Relaxed surfaces of Cs2SiSb2 (Ibam)

Miller indices refer to the conventional cell with roughly a = 8.0 Å, b = 15.0 Å, c = 6.8 Å. A slab's termination, or an adsorbate's site, needn't be the most stable one. Unless it was free, the lattice is the bulk crystal's, which may come from another functional.

A (010) slab (8 Cs, 8 Sb and 4 Si atoms), relaxed in r2SCAN+rVV10:
20
Lattice="7.0166 0 0 0 7.9118 0 0 0 28.2754" pbc="T T F"
Cs 3.508 1.437 8.16
Cs 0 6.475 8.16
Sb 0 2.678 8.869
Sb 3.508 5.234 8.869
Si 1.754 3.956 10.33
Si 5.262 3.956 10.33
Sb 3.508 2.692 11.792
Sb 0 5.22 11.792
Cs 0 1.326 12.5
Cs 3.508 6.586 12.5
Cs 3.508 2.63 15.775
Cs 0 5.282 15.775
Sb 0 1.264 16.484
Sb 3.508 6.648 16.484
Si 1.754 0 17.945
Si 5.262 0 17.945
Sb 3.508 1.278 19.407
Sb 0 6.634 19.407
Cs 0 2.519 20.116
Cs 3.508 5.393 20.116

A (110) slab (8 Cs, 8 Sb and 4 Si atoms), relaxed in r2SCAN+rVV10:
20
Lattice="7.0166 0 0 3.5083 8.566 0 0 0 30.0711" pbc="T T F"
Cs 7.017 0.679 8.337
Sb 3.508 0.744 9.736
Cs 7.017 5.451 10.203
Sb 3.508 6.702 11.094
Si 1.761 0.013 11.537
Si 5.256 0.013 11.537
Sb 7.017 1.9 11.965
Cs 3.508 3.152 12.817
Sb 7.017 7.835 13.324
Cs 3.508 7.881 14.856
Cs 7.017 4.339 15.215
Sb 3.508 4.385 16.747
Cs 3.508 0.502 17.254
Sb 7.017 1.754 18.107
Si 1.761 3.641 18.534
Si 5.256 3.641 18.534
Sb 7.017 5.518 18.977
Cs 3.508 6.769 19.869
Sb 3.508 2.91 20.335
Cs 7.017 2.975 21.734

A (130) slab (12 Cs, 12 Sb and 6 Si atoms), relaxed in r2SCAN+rVV10:
30
Lattice="7.0166 0 0 3.5083 14.0915 0 0 0 31.3814" pbc="T T F"
Cs 7.017 5.959 8.25
Sb 3.508 6.467 9.527
Sb 7.017 8.623 10.929
Cs 3.508 10.015 10.98
Si 1.756 6.745 11.443
Si 5.26 6.745 11.443
Cs 3.508 3.358 11.815
Sb 7.017 4.88 11.919
Cs 7.017 12.281 12.551
Sb 3.508 6.994 13.364
Sb 3.508 13.038 13.77
Cs 7.017 7.715 14.685
Sb 3.508 1.08 15.121
Cs 7.017 2.604 15.176
Si 5.251 13.327 15.691
Si 8.783 13.327 15.691
Cs 3.508 9.958 16.206
Sb 7.017 11.481 16.26
Cs 3.508 4.846 16.697
Sb 3.508 13.615 17.612
Sb 7.017 5.567 18.018
Cs 3.508 0.281 18.83
Sb 3.508 7.682 19.462
Cs 7.017 9.204 19.566
Si 1.752 5.816 19.938
Si 5.264 5.816 19.938
Cs 7.017 2.547 20.401
Sb 3.508 3.938 20.452
Sb 7.017 6.094 21.855
Cs 3.508 6.602 23.131

A (100) slab (12 Cs, 12 Sb and 6 Si atoms), relaxed in r2SCAN+rVV10:
30
Lattice="7.0166 0 0 0 15.1956 0 0 0 29.5781" pbc="T T F"
Cs 0 5.486 8.346
Cs 3.508 9.71 8.346
Sb 3.508 6.134 9.571
Sb 0 9.062 9.571
Si 1.754 7.598 10.849
Si 5.262 7.598 10.849
Sb 0 6.132 12.111
Sb 3.508 9.064 12.111
Cs 0 2.13 12.174
Cs 3.508 13.066 12.174
Cs 3.508 5.393 13.427
Cs 0 9.803 13.427
Sb 3.508 1.478 13.543
Sb 0 13.717 13.543
Si 1.754 0 14.789
Si 5.262 0 14.789
Sb 0 1.478 16.035
Sb 3.508 13.717 16.035
Cs 0 5.393 16.151
Cs 3.508 9.803 16.151
Cs 3.508 2.13 17.404
Cs 0 13.066 17.404
Sb 3.508 6.132 17.468
Sb 0 9.064 17.468
Si 1.754 7.598 18.729
Si 5.262 7.598 18.729
Sb 0 6.134 20.007
Sb 3.508 9.062 20.007
Cs 3.508 5.486 21.232
Cs 0 9.71 21.232

A (010) slab (12 Cs, 12 Sb and 6 Si atoms), relaxed in r2SCAN+rVV10 with the first 10 atoms held:
30
Lattice="7.0166 0 0 0 7.9118 0 0 0 35.8733" pbc="T T F"
Cs 3.508 2.643 15.788
Cs 0 5.269 15.788
Sb 0 1.242 16.456
Sb 3.508 6.669 16.456
Si 1.754 0 17.937
Si 5.262 0 17.937
Sb 3.508 1.242 19.417
Sb 0 6.669 19.417
Cs 0 2.643 20.085
Cs 3.508 5.269 20.085
Cs 3.508 1.437 8.16
Cs 0 6.475 8.16
Sb 0 2.678 8.869
Sb 3.508 5.234 8.869
Si 1.754 3.956 10.33
Si 5.262 3.956 10.33
Sb 3.508 2.692 11.792
Sb 0 5.22 11.792
Cs 0 1.326 12.5
Cs 3.508 6.586 12.5
Cs 3.508 1.326 23.373
Cs 0 6.586 23.373
Sb 0 2.692 24.081
Sb 3.508 5.22 24.081
Si 1.754 3.956 25.543
Si 5.262 3.956 25.543
Sb 3.508 2.678 27.005
Sb 0 5.234 27.005
Cs 0 1.437 27.713
Cs 3.508 6.475 27.713
